Relaxed structures: Fm-3m ZrO2(110) on F-43m CuCl(110)

1 cell of ZrO2(110) on 1 of CuCl(110), with [1-10] along [1-10]; the film is strained by +4.9% and +4.9% in the plane and −3.6% along its normal. The learned potential PET-MAD placed the film on the substrate, for up to three pairs of terminations. DFT then relaxed up to 6 Å on each side of the interface, with the rest of the substrate held and the rest of the film rigid, and the same atoms of each slab alone.

The interface (12 Cl, 12 Cu, 22 O and 11 Zr atoms), relaxed in r2SCAN+rVV10:
57
Lattice="3.7683 0 0 0 5.3291 0 0 0 53.76" pbc="T T F"
Cl 0.012 3.621 6.728
Cu 1.899 2.866 7.793
Cu 0.015 4.483 8.765
Cl 1.891 0.84 8.868
Cu 1.88 2.542 10.335
Cl 3.767 3.783 10.9
Cu 0 0 12.589
Cl 1.884 1.332 12.589
Cu 1.884 2.665 14.473
Cl 0 3.997 14.473
Cu 0 0 16.357
Cl 1.884 1.332 16.357
Cu 1.884 2.665 18.241
Cl 0 3.997 18.241
Cu 0 0 20.125
Cl 1.884 1.332 20.125
Cu 1.884 2.665 22.009
Cl 0 3.997 22.009
Cu 3.737 0.389 23.46
Cl 1.855 1.47 23.964
Cl 3.721 4.057 25.63
Cu 1.827 3.098 26.437
Cl 1.822 1.103 27.359
Cu 3.662 4.357 27.8
O 3.471 4.766 29.61
Zr 2.158 1.177 29.886
O 0.215 2.062 29.857
Zr 0.206 3.685 31.309
O 1.712 0.027 31.452
O 2.068 2.694 31.455
O 3.648 4.671 33.129
Zr 2.076 1.059 33.245
O 0.132 2.004 33.181
O 1.929 2.455 34.928
Zr 0.045 3.77 34.928
O 1.929 5.084 34.927
Zr 1.929 1.106 36.66
O 0.045 2.42 36.659
O 0.045 5.12 36.66
O 1.929 2.455 38.392
Zr 0.045 3.77 38.392
O 1.929 5.084 38.391
Zr 1.929 1.106 40.124
O 0.045 2.42 40.123
O 0.045 5.12 40.124
O 1.929 2.455 41.856
Zr 0.045 3.77 41.856
O 1.929 5.084 41.855
Zr 1.928 1.106 43.487
O 0.047 2.409 43.57
O 0.047 5.131 43.57
O 1.931 2.46 45.303
O 1.932 5.064 45.307
Zr 0.049 3.773 45.509
Zr 1.928 1.107 46.784
O 0.047 2.361 47.045
O 0.047 5.212 47.04

The strained slab of Fm-3m ZrO2(110) alone (22 O and 11 Zr atoms), relaxed in r2SCAN+rVV10:
33
Lattice="3.7683 0 0 0 5.3291 0 0 0 30.72" pbc="T T F"
O 0.217 2.189 6.688
O 3.454 4.977 6.665
Zr 2.133 1.253 6.939
Zr 0.17 3.811 8.206
O 2.07 2.773 8.391
O 1.675 0.133 8.487
O 3.614 4.637 10.125
O 0.121 1.976 10.241
Zr 2.078 1.07 10.302
O 1.915 2.465 11.949
Zr 0.032 3.78 11.949
O 1.916 5.094 11.948
Zr 1.916 1.115 13.681
O 0.032 2.429 13.68
O 0.031 5.129 13.681
O 1.915 2.465 15.413
Zr 0.032 3.78 15.413
O 1.916 5.094 15.412
Zr 1.916 1.115 17.145
O 0.032 2.429 17.144
O 0.031 5.129 17.145
O 1.915 2.465 18.877
Zr 0.032 3.78 18.877
O 1.916 5.094 18.877
Zr 1.914 1.115 20.509
O 0.033 2.419 20.591
O 0.033 5.14 20.592
O 1.917 2.47 22.324
O 1.918 5.074 22.328
Zr 0.035 3.783 22.53
Zr 1.915 1.117 23.805
O 0.034 2.37 24.066
O 0.033 5.221 24.061
